Relaxed structures from a DFT study of Pt on Si's site next to interstitial F in Si (Fd-3m)

They can include metastable forms, forms that only their symmetry keeps from distorting, and reference structures, such as a clean host or a free molecule. Many lattices were held, and may come from another functional. Learned potentials proposed many of the starting structures, and made any amorphous part.

A supercell with the defect (1 F, 1 Pt and 215 Si atoms, net moment 1 μB), relaxed in HSE06:
217
Lattice="16.3327 0 0 0 0 16.3327 0 -16.3327 0" pbc="T T T"
Si 6.124 -15.653 0.684
Si 11.552 -15.654 0.69
Si 0.665 -15.645 0.655
Si 3.404 -12.922 0.673
Si 8.84 -12.943 0.695
Si 14.28 -12.929 0.678
Si 0.678 -10.206 0.677
Si 6.123 -10.228 0.7
Si 11.565 -10.213 0.684
Si 3.404 -7.483 0.673
Si 8.847 -7.498 0.693
Si 14.292 -7.488 0.682
Si 0.688 -4.763 0.675
Si 6.123 -4.763 0.685
Si 11.572 -4.769 0.69
Si 3.405 -2.041 0.678
Si 8.844 -2.042 0.689
Si 14.295 -2.04 0.672
Si 4.757 -14.288 2.036
Si 15.643 -14.289 2.031
Si 2.039 -11.564 2.037
Si 12.92 -11.574 2.046
Si 4.764 -8.842 2.039
Si 15.651 -8.848 2.043
Si 2.045 -6.125 2.038
Si 7.487 -6.125 2.043
Si 12.929 -6.133 2.048
Si 4.769 -3.396 2.049
Si 10.209 -3.404 2.045
Si 15.639 -3.411 2.023
Si 2.009 -0.68 2.005
Si 12.93 -0.683 2.03
Si 10.188 -14.307 2.066
Si 7.477 -11.596 2.068
Si 10.203 -8.861 2.052
Si 7.48 -0.681 2.052
Si 3.344 -15.634 3.349
Si 8.838 -15.676 3.44
Si 14.28 -15.647 3.391
Si 6.118 -12.966 3.438
Si 0.662 -12.918 3.391
Si 11.557 -12.936 3.408
Si 3.403 -10.202 3.395
Si 8.84 -10.222 3.415
Si 14.281 -10.206 3.4
Si 0.684 -7.485 3.398
Si 6.124 -7.482 3.404
Si 11.561 -7.492 3.408
Si 3.402 -4.761 3.399
Si 8.841 -4.758 3.406
Si 14.294 -4.77 3.4
Si 0.646 -2.036 3.369
Si 6.12 -2.032 3.422
Si 11.582 -2.047 3.395
Si 2.015 -14.276 4.749
Si 1.978 -3.418 4.713
Si 4.668 -0.669 4.697
Si 15.634 -0.678 4.748
Si 7.456 -14.358 4.83
Si 12.926 -14.291 4.762
Si 4.756 -11.563 4.76
Si 10.188 -11.594 4.778
Si 15.643 -11.558 4.761
Si 12.916 -8.855 4.768
Si 2.046 -8.839 4.761
Si 7.482 -8.848 4.767
Si 4.773 -6.111 4.769
Si 10.204 -6.121 4.765
Si 15.647 -6.136 4.761
Si 7.521 -3.364 4.784
Si 12.935 -3.411 4.759
Si 10.228 -0.703 4.776
Si 3.296 -2.025 6.04
Si 5.916 -15.658 6.133
Si 11.575 -15.654 6.125
Si 0.648 -15.635 6.106
Si 8.838 -12.967 6.149
Si 3.343 -12.876 6.105
Si 14.279 -12.919 6.119
Si 0.665 -10.183 6.117
Si 6.124 -10.212 6.125
Si 11.552 -10.217 6.126
Si 3.411 -7.478 6.123
Si 8.839 -7.478 6.126
Si 14.285 -7.494 6.121
Si 0.668 -4.772 6.121
Si 11.588 -4.782 6.124
Si 6.14 -4.727 6.114
Si 14.289 -2.043 6.119
Si 8.883 -2.035 6.179
Pt 7.499 -0.518 7.323
Si 4.671 -3.368 7.371
Si 10.231 -14.3 7.507
Si 15.634 -14.277 7.482
Si 4.667 -14.222 7.474
Si 7.48 -11.581 7.486
Si 12.932 -11.556 7.487
Si 2.008 -11.532 7.485
Si 4.766 -8.847 7.483
Si 10.199 -8.849 7.488
Si 15.652 -8.831 7.486
Si 2.053 -6.114 7.482
Si 7.479 -6.113 7.494
Si 12.94 -6.137 7.487
Si 10.253 -3.41 7.483
Si 15.646 -3.405 7.481
Si 1.997 -0.663 7.467
Si 12.937 -0.681 7.484
Si 5.774 -1.543 8.343
Si 8.886 -15.704 8.836
Si 3.295 -15.568 8.827
Si 14.289 -15.648 8.847
Si 0.646 -12.898 8.84
Si 6.12 -12.949 8.837
Si 3.405 -10.206 8.845
Si 8.843 -10.217 8.846
Si 14.296 -10.2 8.846
Si 0.693 -7.478 8.845
Si 6.131 -7.489 8.847
Si 11.596 -7.52 8.844
Si 8.949 -4.84 8.836
Si 14.297 -4.772 8.847
Si 3.41 -4.73 8.838
Si 0.666 -2.036 8.84
Si 11.584 -12.92 8.852
Si 11.596 -2.051 8.855
F 6.823 -2.606 9.428
Si 7.521 -14.312 10.167
Si 12.936 -14.287 10.214
Si 1.979 -14.243 10.222
Si 4.768 -11.577 10.201
Si 10.209 -11.572 10.21
Si 15.64 -11.552 10.215
Si 7.489 -8.854 10.21
Si 12.943 -8.862 10.217
Si 2.051 -8.841 10.206
Si 10.263 -6.182 10.233
Si 4.778 -6.111 10.192
Si 15.66 -6.127 10.207
Si 2.034 -3.392 10.197
Si 12.947 -3.411 10.215
Si 10.254 -0.677 10.214
Si 15.647 -0.676 10.21
Si 4.672 -0.565 10.167
Si 7.77 -3.63 10.44
Si 6.14 -15.642 11.529
Si 3.411 -2.033 11.533
Si 11.589 -15.651 11.587
Si 0.668 -15.649 11.577
Si 3.402 -12.928 11.565
Si 8.841 -12.934 11.562
Si 14.294 -12.927 11.575
Si 0.687 -10.203 11.568
Si 6.124 -10.212 11.568
Si 11.573 -10.217 11.574
Si 3.411 -7.471 11.561
Si 8.859 -7.512 11.581
Si 14.302 -7.492 11.57
Si 0.686 -4.761 11.565
Si 6.14 -4.82 11.627
Si 11.596 -4.778 11.581
Si 8.951 -2.029 11.649
Si 14.297 -2.043 11.576
Si 4.773 -14.298 12.914
Si 10.204 -14.292 12.927
Si 15.647 -14.289 12.941
Si 2.045 -11.567 12.929
Si 7.488 -11.571 12.93
Si 12.928 -11.576 12.938
Si 10.217 -8.865 12.945
Si 4.766 -8.843 12.924
Si 15.659 -8.85 12.932
Si 2.046 -6.12 12.926
Si 12.949 -6.137 12.941
Si 4.777 -3.385 12.917
Si 15.662 -3.403 12.932
Si 2.053 -0.678 12.917
Si 7.478 -0.688 12.918
Si 12.94 -0.683 12.942
Si 7.512 -6.17 12.976
Si 10.264 -3.431 12.987
Si 3.412 -15.652 14.282
Si 8.84 -15.654 14.284
Si 14.286 -15.649 14.299
Si 0.683 -12.926 14.29
Si 6.125 -12.933 14.286
Si 11.561 -12.935 14.296
Si 3.403 -10.203 14.287
Si 8.848 -10.22 14.302
Si 14.292 -10.21 14.292
Si 0.686 -7.485 14.289
Si 6.126 -7.513 14.318
Si 11.576 -7.493 14.297
Si 3.411 -4.756 14.277
Si 8.859 -4.777 14.318
Si 14.302 -4.766 14.296
Si 0.693 -2.04 14.283
Si 6.131 -2.042 14.294
Si 11.595 -2.04 14.324
Si 2.046 -14.289 15.643
Si 4.765 -11.566 15.645
Si 4.766 -6.12 15.649
Si 2.051 -3.402 15.646
Si 15.651 -0.682 15.636
Si 7.482 -14.294 15.653
Si 12.916 -14.295 15.66
Si 10.203 -11.581 15.665
Si 15.65 -11.571 15.653
Si 7.488 -8.87 15.675
Si 12.933 -8.854 15.658
Si 2.042 -8.846 15.65
Si 10.217 -6.141 15.669
Si 15.659 -6.128 15.655
Si 7.489 -3.406 15.66
Si 12.942 -3.413 15.666
Si 4.766 -0.679 15.65
Si 10.199 -0.683 15.654
